Crystal record: ScAgO (P4/nmm)

ScAgO was modelled from LaAuO (P4/nmm; itself a constructed crystal) by replacing Au by Ag, then replacing La by Lu, then replacing Lu by Sc.

How was it computed?
Structure relaxed by PBEsol in a DFT program. Relaxed separately: the hybrid HSE06, the machine-learned potential MACE-MPA-0 and r2SCAN.

Computing times, on virtual CPUs of a shared AMD EPYC server
Method | k-points | One run
PBEsol | 10×10×5 | 16 s on 1 CPU
r2SCAN | 10×10×5 | 15 s on 1 CPU
HSE06 | 8×8×4 | 1.9 min on 2 CPUs
MACE-MPA-0 | n/a | under 1 s on 1 CPU
One run is the wall time to compute the 6-atom cell from scratch, at fixed geometry with those k-points, plus any analysis of its bands, orbitals and charges, which differs between methods.

A machine-learned potential finds that this structure, once disturbed, distorts and gains at least 24 meV per atom. HSE06 tends to make a metal's bands too wide and its moments too large, so a GGA is often nearer to measurement. The density of states is a broadened average over interpolated bands, and can be 20% or more from the value at the Fermi level itself.

Where are the atoms?
The crystal is tetragonal (P4/nmm). Its primitive cell in POSCAR format:
ScAgO
1.0
3.6314 0 0
0 3.6314 0
0 0 6.9641
O Sc Ag
2 2 2
Direct
0 0 0
0.5 0.5 0
0.5 0 0.1393
0 0.5 0.8607
0.5 0 0.5689
0 0.5 0.4311

What is known of its stability?
At 0 K, PBEsol finds no imaginary vibration at the zone centre, though MACE-MPA-0 finds it unstable, with imaginary vibration in a supercell of 24 atoms (down to 32i cm⁻¹).

What does the calculation predict?
Property | PBEsol | HSE06 | MACE-MPA-0 | r2SCAN
Formation energy (eV/atom) | −2.003 | −2.059 | −2.019 | −2.114
Volume per atom (Å³) | 15.31 | 15.98 | 16.12 | 15.74
Bulk modulus (GPa) | 88 | n/a | 53 | 85
Density of states at E_F (states/eV per atom) | 0.23 | 0.18 | n/a | 0.21
Shear modulus (GPa) | 33 | n/a | 27 | 32
Debye temperature from elasticity (K) | 312 | n/a | 285 | 309
Highest phonon at Γ (cm⁻¹) | 585 | n/a | 476 | 592

It has no band gap in PBEsol, and the states at the Fermi level are mainly Sc d and Sc s. It has none in HSE06 either.